Relaxed structures: Fm-3m HfC(100) on P-62m Pd2Si(0001)

10 cells of HfC(100) on 3 of Pd2Si(0001), with [01-1] along [11-20]; the film is strained by +2.6% and −1.3% in the plane and −0.1% along its normal. The learned potential PET-MAD placed the film on the substrate, for up to three pairs of terminations. DFT then relaxed up to 6 Å on each side of the interface, with the rest of the substrate held and the rest of the film rigid, and the same atoms of each slab alone.

The strained slab of Fm-3m HfC(100) alone (50 C and 50 Hf atoms), relaxed in r2SCAN+rVV10:
100
Lattice="6.4656 0 0 -3.2328 16.7981 0 0 0 22.4" pbc="T T F"
C 2.661 2.237 6.584
C 5.894 2.237 6.584
C -0.572 5.597 6.584
C 2.661 5.597 6.584
C -0.572 8.957 6.584
C 2.661 8.957 6.584
C -0.572 12.316 6.584
C 2.661 12.316 6.584
C -0.572 15.676 6.584
C 2.661 15.676 6.584
Hf 1.045 0.559 6.661
Hf 4.278 0.559 6.661
Hf 1.045 3.919 6.661
Hf 4.278 3.919 6.661
Hf 1.045 7.278 6.661
Hf 4.278 7.278 6.661
Hf 1.045 10.638 6.661
Hf 4.278 10.638 6.661
Hf -2.188 13.998 6.661
Hf 1.045 13.998 6.661
C 1.045 0.559 8.876
C 4.278 0.559 8.876
Hf 2.662 2.239 8.907
Hf 5.895 2.239 8.907
C 1.045 3.918 8.876
C 4.278 3.918 8.876
Hf -0.571 5.598 8.907
Hf 2.662 5.598 8.907
C 1.045 7.278 8.876
C 4.278 7.278 8.876
Hf -0.571 8.958 8.907
Hf 2.662 8.958 8.907
C 1.045 10.638 8.876
C 4.278 10.638 8.876
Hf -0.571 12.318 8.907
Hf 2.662 12.318 8.907
C -2.188 13.997 8.876
C 1.045 13.997 8.876
Hf -0.571 15.677 8.907
Hf 2.662 15.677 8.907
Hf 1.045 0.559 11.201
Hf 4.278 0.559 11.201
C 2.662 2.239 11.201
C 5.895 2.239 11.201
Hf 1.045 3.919 11.201
Hf 4.278 3.919 11.201
C -0.571 5.599 11.201
C 2.662 5.599 11.201
Hf 1.045 7.278 11.201
Hf 4.278 7.278 11.201
C -0.571 8.958 11.201
C 2.662 8.958 11.201
Hf 1.045 10.638 11.201
Hf 4.278 10.638 11.201
C -0.571 12.318 11.201
C 2.662 12.318 11.201
Hf -2.187 13.998 11.201
Hf 1.045 13.998 11.201
C -0.571 15.677 11.201
C 2.662 15.677 11.201
C 1.043 0.557 13.526
C 4.276 0.557 13.526
Hf 2.662 2.239 13.474
Hf 5.895 2.239 13.474
C 1.043 3.916 13.526
C 4.276 3.916 13.526
Hf -0.571 5.599 13.474
Hf 2.662 5.599 13.474
C 1.043 7.276 13.526
C 4.276 7.276 13.526
Hf -0.571 8.959 13.474
Hf 2.662 8.959 13.474
C 1.043 10.636 13.526
C 4.276 10.636 13.526
Hf -0.571 12.318 13.474
Hf 2.662 12.318 13.474
C -2.19 13.995 13.526
C 1.043 13.995 13.526
Hf -0.571 15.678 13.474
Hf 2.662 15.678 13.474
Hf 1.045 0.559 15.726
Hf 4.277 0.559 15.726
Hf 1.045 3.918 15.726
Hf 4.277 3.918 15.726
Hf 1.045 7.278 15.726
Hf 4.277 7.278 15.726
Hf 1.045 10.638 15.726
Hf 4.277 10.638 15.726
Hf -2.188 13.997 15.726
Hf 1.045 13.997 15.726
C 2.66 2.235 15.803
C 5.893 2.235 15.803
C -0.573 5.595 15.803
C 2.66 5.595 15.803
C -0.573 8.954 15.803
C 2.66 8.954 15.803
C -0.573 12.314 15.803
C 2.66 12.314 15.803
C -0.573 15.674 15.803
C 2.66 15.674 15.803

The interface (50 C, 50 Hf, 72 Pd and 36 Si atoms), relaxed in r2SCAN+rVV10:
208
Lattice="6.4656 0 0 -3.2328 16.7981 0 0 0 38.4" pbc="T T F"
Si 0 0.002 7.409
Si 3.233 5.601 7.409
Si 0 11.2 7.409
Pd 2.461 0 7.535
Pd 5.233 2.133 7.536
Pd 2.002 3.471 7.537
Pd -0.771 5.6 7.535
Pd 2.001 7.732 7.536
Pd -1.231 9.07 7.537
Pd 2.461 11.199 7.535
Pd -1.232 13.331 7.536
Pd 2.002 14.67 7.537
Si 3.232 1.868 8.993
Si 0 3.735 8.997
Si -0.001 7.467 8.993
Si 3.233 9.334 8.997
Si 3.232 13.067 8.993
Si 0 14.934 8.997
Pd 4.737 0.002 9.187
Pd 0.864 1.499 9.185
Pd 4.098 4.103 9.186
Pd 1.504 5.601 9.187
Pd 4.097 7.099 9.185
Pd 0.865 9.702 9.186
Pd -1.729 11.201 9.187
Pd 0.864 12.698 9.185
Pd -2.368 15.301 9.186
Si 0 0 10.901
Pd 2.554 0.001 10.915
Pd 5.186 2.211 10.916
Pd 1.955 3.389 10.915
Pd -0.679 5.6 10.915
Si 3.233 5.599 10.901
Pd 1.953 7.81 10.916
Pd -1.278 8.988 10.915
Si 0 11.199 10.901
Pd 2.554 11.199 10.915
Pd -1.28 13.41 10.916
Pd 1.955 14.588 10.915
Pd 4.753 0 12.624
Pd 0.856 1.483 12.624
Si 3.233 1.867 12.624
Si 0 3.733 12.624
Pd 4.089 4.116 12.624
Pd 1.52 5.599 12.624
Pd 4.089 7.082 12.624
Si 0 7.466 12.624
Si 3.233 9.332 12.624
Pd 0.856 9.716 12.624
Pd -1.712 11.199 12.624
Pd 0.856 12.682 12.624
Si 3.233 13.065 12.624
Si 0 14.932 12.624
Pd -2.377 15.315 12.624
Si 0 0 14.37
Pd 2.544 0 14.37
Pd 5.194 2.203 14.37
Pd 1.961 3.396 14.37
Pd -0.689 5.599 14.37
Si 3.233 5.599 14.37
Pd 1.961 7.802 14.37
Pd -1.272 8.996 14.37
Si 0 11.199 14.37
Pd 2.544 11.199 14.37
Pd -1.272 13.402 14.37
Pd 1.961 14.595 14.37
Pd 0.84 1.511 16.047
Si 3.24 1.898 15.964
Si 3.224 9.338 16.038
Si 3.226 13.033 16.023
Si 0.015 14.93 15.988
Pd 4.766 0.016 16.086
Si -0.006 3.781 16.072
Pd 4.088 4.123 16.145
Pd 1.547 5.598 16.142
Pd 4.065 7.1 16.14
Si -0.01 7.455 16.056
Pd 0.868 9.742 16.126
Pd -1.703 11.14 16.138
Pd 0.807 12.689 16.12
Pd -2.356 15.299 16.081
Pd 2.516 0.089 17.677
Si 6.424 0.04 17.821
Pd 2.083 14.588 17.801
Pd 5.354 2.266 17.888
Pd 1.91 3.373 17.871
Si 3.368 5.585 17.942
Pd -0.707 5.669 17.929
Pd 1.845 7.79 17.877
Pd -1.107 8.895 17.94
Pd 2.504 11.348 17.872
Pd -1.375 13.26 17.909
Si 0.002 11.222 17.961
Si 0.013 14.965 18.911
Si 3.19 9.297 19.049
Si 3.255 1.879 19.075
Pd 1.563 5.582 19.412
Pd -2.304 15.381 19.456
Pd 4.635 0.013 19.602
Pd -1.82 11.048 19.644
Pd 0.896 1.29 19.7
Pd 0.917 12.917 19.686
Si 3.431 13.185 19.743
Pd 4.175 3.974 19.773
Pd 4.106 7.136 19.789
Si 0.185 7.47 19.776
Pd 0.897 9.892 19.778
Si 0.312 3.622 19.903
C 0.74 7.075 21.728
C -2.486 13.749 21.671
C 4.043 0.325 21.829
C 0.81 0.374 21.808
C 0.754 3.724 21.817
C 0.766 13.737 21.85
Hf -0.778 15.482 21.844
Hf 2.424 2.049 21.918
Hf 5.604 1.996 21.889
C 3.993 3.719 21.912
Hf -0.839 5.416 21.892
Hf 2.433 5.381 21.917
C 3.989 7.066 21.924
Hf 2.406 8.707 21.912
Hf -0.872 8.792 21.916
C 0.796 10.386 21.901
C 4.032 10.408 21.858
Hf 2.4 11.99 21.934
Hf -0.808 12.1 21.927
Hf 2.402 15.415 21.858
Hf 0.785 0.334 24.122
Hf 4.025 0.327 24.144
C 2.401 2.017 24.119
C 5.63 2.01 24.118
Hf 0.768 3.701 24.14
C -0.827 5.386 24.118
C 2.387 5.382 24.125
C -0.835 8.739 24.14
C 2.394 8.727 24.13
C -0.836 12.104 24.131
C 2.409 12.092 24.139
Hf -2.456 13.774 24.146
Hf 0.786 13.772 24.138
C 2.411 15.446 24.094
C -0.833 15.453 24.085
Hf 4.019 3.7 24.154
Hf 0.768 7.064 24.157
Hf 4.011 7.062 24.158
Hf 0.779 10.397 24.163
Hf 4.018 10.422 24.171
C 0.781 0.336 26.44
C 4.014 0.336 26.44
Hf 2.398 2.016 26.44
Hf 5.63 2.016 26.44
C 0.781 3.696 26.44
C 4.014 3.696 26.44
Hf -0.835 5.376 26.44
Hf 2.398 5.376 26.44
C 0.781 7.056 26.44
C 4.014 7.056 26.44
Hf -0.835 8.736 26.44
Hf 2.398 8.736 26.44
C 0.781 10.415 26.44
C 4.014 10.415 26.44
Hf -0.835 12.095 26.44
Hf 2.398 12.095 26.44
C -2.452 13.775 26.44
C 0.781 13.775 26.44
Hf -0.835 15.455 26.44
Hf 2.398 15.455 26.44
Hf 0.782 0.337 28.714
Hf 4.015 0.337 28.714
Hf 0.782 3.696 28.714
Hf 4.015 3.696 28.714
Hf 0.782 7.056 28.714
Hf 4.015 7.056 28.714
Hf 0.782 10.416 28.714
Hf 4.015 10.416 28.714
Hf -2.451 13.775 28.714
Hf 0.782 13.775 28.714
C 2.395 2.014 28.766
C 5.628 2.014 28.766
C -0.838 5.373 28.766
C 2.395 5.373 28.766
C -0.838 8.733 28.766
C 2.395 8.733 28.766
C -0.838 12.093 28.766
C 2.395 12.093 28.766
C -0.838 15.452 28.766
C 2.395 15.452 28.766
C 0.779 0.333 31.043
C 4.012 0.333 31.043
Hf 2.397 2.016 30.965
Hf 5.63 2.016 30.965
C 0.779 3.692 31.043
C 4.012 3.692 31.043
Hf -0.836 5.376 30.965
Hf 2.397 5.376 30.965
C 0.779 7.052 31.043
C 4.012 7.052 31.043
Hf -0.836 8.735 30.965
Hf 2.397 8.735 30.965
C 0.779 10.412 31.043
C 4.012 10.412 31.043
Hf -0.836 12.095 30.965
Hf 2.397 12.095 30.965
C -2.454 13.771 31.043
C 0.779 13.771 31.043
Hf -0.836 15.454 30.965
Hf 2.397 15.454 30.965
